Relaxed crystal structures

Te2Se2O3 (P-62c), relaxed in r2SCAN+rVV10:
{"group": "P-62c", "cell": {"a": 4.884, "c": 14.733}, "sites": [["Te", "4f", "1/3", "2/3", 0.0787], ["Se", "4e", 0, 0, 0.1706], ["O", "6g", 0.3621, 0, 0]]}

Te2Se2O3 (C2), relaxed in r2SCAN+rVV10:
{"group": "C2", "cell": {"a": 9.425, "b": 4.37, "c": 7.097, "beta": 103.68}, "sites": [["Te", "4c", 0.3727, 0, 0.1648], ["Se", "4c", 0.5841, 0.3361, 0.401], ["O", "2a", 0, 0.3874, 0], ["O", "4c", 0.1951, 0.8931, -0.0693]]}

Te2Se2O3 (P1), relaxed in r2SCAN+rVV10:
{"group": "P1", "cell": {"a": 5.097, "b": 4.453, "c": 37.078, "alpha": 88.13, "beta": 87.99, "gamma": 89.93}, "sites": [["Te", "1a", 0.027, 0.027, 0.05], ["Te", "1a", 0.3673, 0.4791, 0.1048], ["Te", "1a", 0.8557, 0.9228, 0.1565], ["Te", "1a", 0.4128, 0.407, 0.2075], ["Te", "1a", -0.0954, -0.0744, 0.2593], ["Te", "1a", 0.3281, 0.4096, 0.3102], ["Te", "1a", 0.8088, 0.8563, 0.3627], ["Te", "1a", 0.3543, 0.3528, 0.4111], ["Te", "1a", -0.1203, 0.0562, 0.4688], ["Te", "1a", 0.4005, 0.5542, 0.531], ["Te", "1a", 0.0417, 0.9048, 0.7586], ["Te", "1a", 0.6645, 0.485, 0.9856], ["Se", "1a", 0.0533, 0.9022, 0.5589], ["Se", "1a", 0.7278, 0.5517, 0.5816], ["Se", "1a", 0.3956, 0.0459, 0.6349], ["Se", "1a", 0.062, 0.3718, 0.6582], ["Se", "1a", 0.7236, 0.0332, 0.68], ["Se", "1a", 0.3904, 0.5343, 0.7348], ["Se", "1a", 0.6935, 0.5224, 0.7828], ["Se", "1a", 0.3609, 0.0032, 0.8379], ["Se", "1a", 0.0218, 0.3317, 0.8591], ["Se", "1a", 0.6883, -0.0079, 0.8829], ["Se", "1a", 0.3477, 0.4812, 0.9341], ["Se", "1a", 0.0245, 0.8204, 0.9568], ["O", "1a", 0.2436, 0.2835, 0.0248], ["O", "1a", 0.004, 0.2764, 0.0913], ["O", "1a", 0.3183, 0.8058, 0.0711], ["O", "1a", 0.1709, 0.6098, 0.1449], ["O", "1a", 0.6742, 0.7633, 0.1185], ["O", "1a", 0.7676, 0.6402, 0.1941], ["O", "1a", 0.5044, 0.1481, 0.1692], ["O", "1a", 0.606, 0.2401, 0.2456], ["O", "1a", 0.1138, 0.0855, 0.2201], ["O", "1a", -0.0256, 0.1958, 0.296], ["O", "1a", 0.2549, 0.7011, 0.2737], ["O", "1a", 0.1217, 0.5485, 0.3497], ["O", "1a", 0.6263, 0.7156, 0.323], ["O", "1a", 0.717, 0.5624, 0.3984], ["O", "1a", 0.4488, 0.0831, 0.3745], ["O", "1a", 0.5336, 0.1476, 0.4498], ["O", "1a", 0.0644, 0.0217, 0.4233], ["O", "1a", -0.0032, 0.435, 0.4771]]}

Te2Se2O3 (P1), relaxed in r2SCAN+rVV10:
{"group": "P1", "cell": {"a": 5.073, "b": 4.475, "c": 66.905, "alpha": 88.81, "beta": 88.21, "gamma": 90.12}, "sites": [["Te", "1a", 0.036, 0.034, 0.0276], ["Te", "1a", 0.3736, 0.5123, 0.0594], ["Te", "1a", 0.8678, 0.9637, 0.0882], ["Te", "1a", 0.4275, 0.462, 0.1166], ["Te", "1a", 0.9162, 0.9899, 0.1452], ["Te", "1a", 0.3408, 0.4821, 0.1736], ["Te", "1a", 0.8302, 0.9357, 0.2024], ["Te", "1a", 0.3825, 0.4275, 0.2307], ["Te", "1a", 0.869, 0.957, 0.2596], ["Te", "1a", 0.2934, 0.448, 0.2879], ["Te", "1a", 0.7828, 0.9002, 0.3167], ["Te", "1a", 0.335, 0.3913, 0.345], ["Te", "1a", 0.8218, 0.9202, 0.374], ["Te", "1a", 0.2486, 0.4073, 0.402], ["Te", "1a", 0.7341, 0.858, 0.4312], ["Te", "1a", 0.2787, 0.3607, 0.4579], ["Te", "1a", 0.8035, 0.0678, 0.4899], ["Te", "1a", 0.3208, 0.5617, 0.5244], ["Te", "1a", -0.0279, 0.9036, 0.6508], ["Te", "1a", -0.052, 0.8576, 0.7633], ["Te", "1a", -0.0761, 0.8123, 0.8756], ["Te", "1a", 0.5353, 0.3699, 1.0025], ["Se", "1a", -0.0244, 0.9106, 0.5401], ["Se", "1a", 0.6501, 0.5621, 0.5525], ["Se", "1a", 0.3201, 0.049, 0.5821], ["Se", "1a", -0.0127, 0.3742, 0.5953], ["Se", "1a", 0.6492, 0.0357, 0.6071], ["Se", "1a", 0.3197, 0.5317, 0.6377], ["Se", "1a", 0.6248, 0.5235, 0.6643], ["Se", "1a", 0.2948, -0.0017, 0.6945], ["Se", "1a", -0.0402, 0.3251, 0.7072], ["Se", "1a", 0.6244, -0.0121, 0.7196], ["Se", "1a", 0.2951, 0.4863, 0.7499], ["Se", "1a", 0.6003, 0.4771, 0.7765], ["Se", "1a", 0.2706, -0.0475, 0.8068], ["Se", "1a", -0.0643, 0.2796, 0.8195], ["Se", "1a", 0.6003, -0.0573, 0.8319], ["Se", "1a", 0.2706, 0.4413, 0.8622], ["Se", "1a", 0.5757, 0.4323, 0.8889], ["Se", "1a", 0.2447, -0.0901, 0.9195], ["Se", "1a", -0.093, 0.2357, 0.9316], ["Se", "1a", 0.5746, -0.1055, 0.9445], ["Se", "1a", 0.2296, 0.3728, 0.9725], ["Se", "1a", -0.0947, 0.7088, 0.9844], ["O", "1a", 0.0262, 0.3143, 0.0498], ["O", "1a", 0.3388, 0.83, 0.0399], ["O", "1a", 0.166, 0.636, 0.0813], ["O", "1a", 0.6689, 0.8049, 0.0681], ["O", "1a", 0.7843, 0.6954, 0.1097], ["O", "1a", 0.5215, 0.1964, 0.0959], ["O", "1a", 0.6177, 0.3035, 0.1382], ["O", "1a", 0.1249, 0.1458, 0.1236], ["O", "1a", -0.0087, 0.2603, 0.1657], ["O", "1a", 0.2687, 0.7635, 0.153], ["O", "1a", 0.1309, 0.6239, 0.1951], ["O", "1a", 0.637, 0.7952, 0.1809], ["O", "1a", 0.7399, 0.6541, 0.2229], ["O", "1a", 0.4725, 0.1574, 0.2103], ["O", "1a", 0.5736, 0.2737, 0.2524], ["O", "1a", 0.0793, 0.1118, 0.238], ["O", "1a", -0.0572, 0.2257, 0.2801], ["O", "1a", 0.22, 0.7302, 0.2674], ["O", "1a", 0.0844, 0.589, 0.3095], ["O", "1a", 0.5906, 0.7598, 0.2951], ["O", "1a", 0.6921, 0.6179, 0.3372], ["O", "1a", 0.4247, 0.1214, 0.3246], ["O", "1a", 0.5269, 0.2382, 0.3666], ["O", "1a", 0.0328, 0.075, 0.3524], ["O", "1a", 0.8944, 0.189, 0.3945], ["O", "1a", 0.1718, 0.6945, 0.382], ["O", "1a", 0.0441, 0.5477, 0.4241], ["O", "1a", 0.5483, 0.7151, 0.4093], ["O", "1a", 0.6406, 0.5703, 0.451], ["O", "1a", 0.3731, 0.0872, 0.4378], ["O", "1a", 0.4566, 0.1614, 0.4796], ["O", "1a", -0.0136, 0.0312, 0.4647], ["O", "1a", -0.0784, 0.4446, 0.4949]]}

Te2Se2O3 (P-1), relaxed in r2SCAN+rVV10:
{"group": "P-1", "cell": {"a": 15.195, "b": 5.294, "c": 16.363, "alpha": 88.88, "beta": 101.89, "gamma": 85.89}, "sites": [["Te", "2i", 0.0966, 0.0003, 0.1449], ["Te", "2i", 0.098, -0.0001, 0.4774], ["Te", "2i", 0.0993, 0.0045, 0.8102], ["Te", "2i", 0.0951, 0.4585, 0.3082], ["Te", "2i", 0.0958, 0.4616, 0.6402], ["Te", "2i", 0.0962, 0.4618, 0.9756], ["Te", "2i", 0.3123, 0.5681, 0.4367], ["Te", "2i", 0.3099, 0.9109, 0.0083], ["Se", "2i", 0.3331, 0.9053, 0.3309], ["Se", "2i", 0.4348, 0.6104, 0.5665], ["Se", "2i", 0.3739, 0.8877, 0.6556], ["Se", "2i", 0.3039, 0.6389, 0.7394], ["Se", "2i", 0.4073, 0.4595, 0.8559], ["Se", "2i", 0.444, 0.8048, 0.9416], ["Se", "2i", 0.3278, 0.5765, 0.1255], ["Se", "2i", 0.4254, 0.7181, 0.2451], ["O", "2i", 0.0244, 0.6226, 0.0646], ["O", "2i", 0.0253, 0.6227, 0.3981], ["O", "2i", 0.0258, 0.6249, 0.7306], ["O", "2i", 0.0223, 0.8647, 0.2324], ["O", "2i", 0.023, 0.8681, 0.566], ["O", "2i", 0.0245, 0.8676, 0.8987], ["O", "2i", 0.1347, 0.1634, 0.0469], ["O", "2i", 0.1351, 0.1623, 0.3797], ["O", "2i", 0.1359, 0.1689, 0.713], ["O", "2i", 0.1319, 0.2818, 0.212], ["O", "2i", 0.1338, 0.2808, 0.5451], ["O", "2i", 0.1347, 0.2826, 0.8796]]}

Te2Se2O3 (P21), relaxed in r2SCAN+rVV10:
{"group": "P2_1", "cell": {"a": 41.168, "b": 5.214, "c": 5.561, "beta": 87.72}, "sites": [["Te", "2a", 0.035, 0.0194, 0.1153], ["Te", "2a", 0.035, 0.4887, 0.6152], ["Te", "2a", 0.1854, 0.0225, 0.8227], ["Te", "2a", 0.1854, 0.4815, 0.3227], ["Te", "2a", 0.1155, 0.9872, 0.5919], ["Te", "2a", 0.1155, 0.52, 0.0917], ["Te", "2a", 0.3781, 0.9714, 0.919], ["Te", "2a", 0.4557, 0.8806, 0.3971], ["Se", "2a", 0.2704, 0.69, 0.0614], ["Se", "2a", 0.2596, 0.8553, 0.4321], ["Se", "2a", 0.3003, 0.1867, 0.4909], ["Se", "2a", 0.312, 0.3564, 0.1199], ["Se", "2a", 0.3569, 0.6398, 0.6264], ["Se", "2a", 0.3965, 0.3028, 0.5974], ["Se", "2a", 0.4352, 0.5561, 0.0869], ["Se", "2a", 0.4753, 0.2246, 0.1039], ["O", "2a", 0.0081, 0.6441, 0.9198], ["O", "2a", 0.0081, 0.864, 0.4197], ["O", "2a", 0.0494, 0.2089, 0.8105], ["O", "2a", 0.0494, 0.2992, 0.3105], ["O", "2a", 0.1588, 0.6422, 0.0326], ["O", "2a", 0.1589, 0.8644, 0.5328], ["O", "2a", 0.1419, 0.3665, 0.3845], ["O", "2a", 0.142, 0.1389, 0.8842], ["O", "2a", 0.1985, 0.1949, 0.1256], ["O", "2a", 0.1988, 0.3102, 0.627], ["O", "2a", 0.1011, 0.8006, 0.2941], ["O", "2a", 0.1011, 0.7062, 0.794]]}

Te2Se2O3 (P1), relaxed in r2SCAN+rVV10:
{"group": "P1", "cell": {"a": 40.78, "b": 5.219, "c": 5.556, "alpha": 89.94, "beta": 90.26, "gamma": 92.54}, "sites": [["Te", "1a", 0.0354, 0.031, 0.134], ["Te", "1a", 0.9647, 0.5064, 0.8807], ["Te", "1a", 0.0354, 0.5002, 0.6338], ["Te", "1a", 0.9646, 0.9755, 0.3805], ["Te", "1a", 0.1872, 0.0865, 0.891], ["Te", "1a", 0.8129, 0.4564, 0.1236], ["Te", "1a", 0.1872, 0.5454, 0.3907], ["Te", "1a", 0.8128, 0.9146, 0.6238], ["Te", "1a", 0.1167, 0.027, 0.6369], ["Te", "1a", 0.8834, 0.4458, 0.3777], ["Te", "1a", 0.1166, 0.5598, 0.1368], ["Te", "1a", 0.8834, 0.9785, 0.8777], ["Te", "1a", 0.3818, 0.1035, 0.0503], ["Te", "1a", 0.4598, 0.0376, 0.5526], ["Te", "1a", 0.5412, 0.9683, 0.0554], ["Te", "1a", 0.6188, 0.9021, 0.5591], ["Se", "1a", 0.273, 0.7841, 0.1574], ["Se", "1a", 0.2622, 0.9451, 0.5252], ["Se", "1a", 0.3032, 0.2912, 0.5966], ["Se", "1a", 0.315, 0.4648, 0.229], ["Se", "1a", 0.36, 0.7658, 0.7504], ["Se", "1a", 0.3999, 0.4429, 0.7354], ["Se", "1a", 0.4409, 0.7017, 0.2372], ["Se", "1a", 0.4805, 0.3739, 0.2449], ["Se", "1a", 0.5601, 0.3047, 0.7406], ["Se", "1a", 0.5204, 0.6326, 0.7467], ["Se", "1a", 0.6412, 0.2399, 0.2628], ["Se", "1a", 0.6013, 0.5632, 0.2415], ["Se", "1a", 0.7252, 0.2128, 0.6493], ["Se", "1a", 0.741, 0.0446, 0.0051], ["Se", "1a", 0.7004, 0.7038, 0.1055], ["Se", "1a", 0.6843, 0.5286, 0.7451], ["O", "1a", 0.0083, 0.6457, 0.9299], ["O", "1a", 0.9918, 0.1399, 0.0843], ["O", "1a", 0.0082, 0.8666, 0.4302], ["O", "1a", 0.9918, 0.3609, 0.5846], ["O", "1a", 0.0499, 0.2254, 0.8337], ["O", "1a", 0.9501, 0.6908, 0.1808], ["O", "1a", 0.0499, 0.3158, 0.3336], ["O", "1a", 0.9501, 0.7811, 0.6807], ["O", "1a", 0.1604, 0.6966, 0.0914], ["O", "1a", 0.8395, 0.0839, 0.9231], ["O", "1a", 0.1604, 0.9197, 0.5919], ["O", "1a", 0.8397, 0.309, 0.4232], ["O", "1a", 0.1433, 0.4159, 0.4387], ["O", "1a", 0.8568, 0.818, 0.5745], ["O", "1a", 0.1433, 0.1874, 0.9382], ["O", "1a", 0.8568, 0.5883, 0.0766], ["O", "1a", 0.2004, 0.2635, 0.1982], ["O", "1a", 0.8002, 0.6186, 0.8123], ["O", "1a", 0.2008, 0.379, 0.6997], ["O", "1a", 0.799, 0.7391, 0.314], ["O", "1a", 0.1021, 0.8352, 0.3342], ["O", "1a", 0.8979, 0.2648, 0.6811], ["O", "1a", 0.1021, 0.741, 0.8342], ["O", "1a", 0.8978, 0.1695, 0.1804]]}

Te2Se2O3 (P1), relaxed in r2SCAN+rVV10:
{"group": "P1", "cell": {"a": 41.63, "b": 5.133, "c": 5.601, "alpha": 89.91, "beta": 87.76, "gamma": 94.23}, "sites": [["Te", "1a", 0.0354, 0.031, 0.134], ["Te", "1a", 0.9658, 0.489, 0.9022], ["Te", "1a", 0.0353, 0.5037, 0.6337], ["Te", "1a", 0.9657, 0.9616, 0.4019], ["Te", "1a", 0.1847, 0.125, 0.8422], ["Te", "1a", 0.8165, 0.4016, 0.1951], ["Te", "1a", 0.1852, 0.5903, 0.3397], ["Te", "1a", 0.8159, 0.8627, 0.6951], ["Te", "1a", 0.1155, 0.0514, 0.6101], ["Te", "1a", 0.8857, 0.4127, 0.4262], ["Te", "1a", 0.1156, 0.5803, 0.1108], ["Te", "1a", 0.8854, 0.9417, 0.9261], ["Te", "1a", 0.2614, 0.757, 0.7498], ["Te", "1a", 0.4621, -0.1047, 0.7305], ["Te", "1a", 0.5406, 0.8391, 0.2068], ["Te", "1a", 0.7412, -0.0244, 0.1064], ["Se", "1a", 0.2827, 0.5783, 0.3736], ["Se", "1a", 0.3875, -0.0478, 0.2205], ["Se", "1a", 0.3068, 0.1148, 0.8499], ["Se", "1a", 0.3239, 0.2885, 0.4861], ["Se", "1a", 0.3652, 0.6166, 0.9726], ["Se", "1a", 0.403, 0.2879, 0.9309], ["Se", "1a", 0.4423, 0.5534, 0.4279], ["Se", "1a", 0.4815, 0.2367, 0.411], ["Se", "1a", 0.5605, 0.1822, 0.8931], ["Se", "1a", 0.5213, 0.4989, 0.8982], ["Se", "1a", 0.6375, 0.1194, 0.3914], ["Se", "1a", 0.5998, 0.4484, 0.3701], ["Se", "1a", 0.7195, 0.1517, 0.7442], ["Se", "1a", 0.6151, 0.7828, 0.6511], ["Se", "1a", 0.6963, 0.6101, 0.2344], ["Se", "1a", 0.6786, 0.4473, 0.8802], ["O", "1a", 0.0085, 0.6462, 0.9339], ["O", "1a", 0.9927, 0.1368, 0.1014], ["O", "1a", 0.0084, 0.8559, 0.4343], ["O", "1a", 0.9927, 0.3463, 0.6018], ["O", "1a", 0.0497, 0.229, 0.8299], ["O", "1a", 0.9516, 0.6697, 0.2062], ["O", "1a", 0.0496, 0.3228, 0.3297], ["O", "1a", 0.9515, 0.764, 0.7061], ["O", "1a", 0.1584, 0.7354, 0.0537], ["O", "1a", 0.8425, 0.043, 0.9829], ["O", "1a", 0.1584, 0.9486, 0.555], ["O", "1a", 0.8428, 0.2593, 0.4824], ["O", "1a", 0.1423, 0.4414, 0.3992], ["O", "1a", 0.8592, 0.7719, 0.6357], ["O", "1a", 0.1418, 0.2242, 0.899], ["O", "1a", 0.8594, 0.5522, 0.137], ["O", "1a", 0.1983, 0.3085, 0.1426], ["O", "1a", 0.804, 0.5582, 0.8874], ["O", "1a", 0.1982, 0.4235, 0.6438], ["O", "1a", 0.8027, 0.6862, 0.3895], ["O", "1a", 0.1015, 0.8571, 0.3128], ["O", "1a", 0.8997, 0.2362, 0.7248], ["O", "1a", 0.1014, 0.758, 0.813], ["O", "1a", 0.8997, 0.1355, 0.2241]]}

Te2Se2O3 (P212121), relaxed in r2SCAN+rVV10:
{"group": "P2_12_12_1", "cell": {"a": 5.495, "b": 6.61, "c": 31.825}, "sites": [["Te", "4a", 0.0263, 0.1305, 0.2889], ["Te", "4a", 0.049, 0.1725, 0.6512], ["Te", "4a", 0.087, 0.8779, 0.4043], ["Te", "4a", 0.0919, 0.2992, 0.791], ["Se", "4a", 0.0659, 0.2169, 0.9564], ["Se", "4a", 0.0946, 0.0167, 0.07], ["Se", "4a", 0.2195, 0.2829, 0.4376], ["Se", "4a", 0.2419, 0.4682, 0.5492], ["O", "4a", 0.0771, 0.8467, 0.2908], ["O", "4a", 0.1613, 0.8754, 0.8283], ["O", "4a", 0.156, 0.0491, 0.7032], ["O", "4a", 0.1669, 0.6263, 0.1621], ["O", "4a", 0.2138, 0.4407, 0.8387], ["O", "4a", 0.2286, 0.4584, 0.7475]]}
